Relaxed surfaces of TiTaN2 (P4/mmm)

Miller indices refer to the conventional cell with roughly a = 3.1 Å, c = 4.3 Å. A slab's termination, or an adsorbate's site, needn't be the most stable one. Unless it was free, the lattice is the bulk crystal's, which may come from another functional.

A (110) slab with F added as an adsorbate (FN16Ta8Ti8), relaxed in r2SCAN with the first 16 atoms held:
33
Lattice="4.3097 4.3287 0 -4.3097 4.3287 0 0 0 21.3931" pbc="T T F"
N 0 0 6.119
N -2.155 2.164 6.085
N 2.155 2.164 6.085
N 0 4.329 6.119
Ti 0 2.164 6.343
Ta -2.155 4.329 6.324
Ta 2.155 4.329 6.324
Ti 0 6.493 6.343
Ti 0 0 8.364
Ta -2.155 2.164 8.364
N 0 2.164 8.364
Ta 2.155 2.164 8.364
N -2.155 4.329 8.364
Ti 0 4.329 8.364
N 2.155 4.329 8.364
N 0 6.493 8.364
N 0.003 0.005 10.533
Ti 0.026 2.169 10.481
N -0.004 4.334 10.533
Ta 2.154 4.283 10.514
Ti -0.028 6.495 10.48
N 2.154 6.465 10.536
N -2.156 6.472 10.581
Ta -2.155 4.335 10.721
Ta -2.156 2.276 12.572
Ti -4.226 4.327 12.566
Ti -0.088 4.328 12.566
N 2.154 4.338 12.61
N -0.011 2.161 12.702
N 0.009 6.489 12.701
Ta -2.157 6.405 12.813
N -2.156 4.323 12.99
F 2.154 2.296 14.713

A (110) slab with F added as an adsorbate (FN16Ta8Ti8), relaxed in r2SCAN with the first 16 atoms held:
33
Lattice="4.3097 4.3287 0 -4.3097 4.3287 0 0 0 21.3931" pbc="T T F"
N 0 0 6.119
N -2.155 2.164 6.085
N 2.155 2.164 6.085
N 0 4.329 6.119
Ti 0 2.164 6.343
Ta -2.155 4.329 6.324
Ta 2.155 4.329 6.324
Ti 0 6.493 6.343
Ti 0 0 8.364
Ta -2.155 2.164 8.364
N 0 2.164 8.364
Ta 2.155 2.164 8.364
N -2.155 4.329 8.364
Ti 0 4.329 8.364
N 2.155 4.329 8.364
N 0 6.493 8.364
Ti -0.008 2.131 10.499
N 2.143 2.168 10.541
N 0.01 4.329 10.524
Ta 2.191 4.329 10.526
Ti -0.009 6.527 10.499
N 2.143 6.49 10.542
N -4.299 4.329 10.583
Ta -2.163 4.329 10.705
Ti -0.092 4.329 12.549
Ta -2.159 2.253 12.591
N 2.125 4.329 12.624
Ta -2.157 6.406 12.591
N 0 2.18 12.707
N 0 6.478 12.708
Ti -4.232 4.33 12.87
N -2.141 4.329 12.97
F 4.185 4.329 14.68
